Relaxed crystal structures

P (C2/m), relaxed in HSE06+D3:
{"group": "C2/m", "cell": {"a": 8.798, "b": 7.886, "c": 5.301, "beta": 90.94}, "sites": [["P", "4i", 0.1464, 0, 0.2678], ["P", "4i", 0.2783, 0, 0.9232], ["P", "8j", 0.1385, 0.3617, 0.745]]}

MgBeSn2P4 (I-4), relaxed in HSE06+D3:
{"group": "I-4", "cell": {"a": 5.518, "c": 11.195}, "sites": [["Mg", "2a", 0, 0, 0], ["Be", "2c", 0, 0.5, 0.25], ["Sn", "2b", 0, 0, 0.5], ["Sn", "2d", 0, 0.5, 0.75], ["P", "8g", 0.2233, 0.2747, 0.135]]}

ZnGeAsP (I212121), relaxed in HSE06+D3:
{"group": "I2_12_12_1", "cell": {"a": 5.489, "b": 5.533, "c": 10.835}, "sites": [["Zn", "4c", 0, 0.25, 0.1167], ["Ge", "4c", 0, 0.25, 0.6223], ["As", "4a", 0.7515, 0, 0.25], ["P", "4b", 0.25, 0.9898, 0]]}

CdSnP2 (I-42d), relaxed in HSE06+D3:
{"group": "I-42d", "cell": {"a": 5.855, "c": 11.425}, "sites": [["Cd", "4a", 0, 0, 0], ["Sn", "4b", 0, 0, 0.5], ["P", "8d", 0.2578, 0.25, 0.125]]}

SrP (P-62m), relaxed in HSE06+D3:
{"group": "P-62m", "cell": {"a": 7.927, "c": 5.924}, "sites": [["Sr", "3f", 0.3047, 0, 0], ["Sr", "3g", 0.6394, 0, 0.5], ["P", "2e", 0, 0, 0.3121], ["P", "4h", "1/3", "2/3", 0.1931]]}
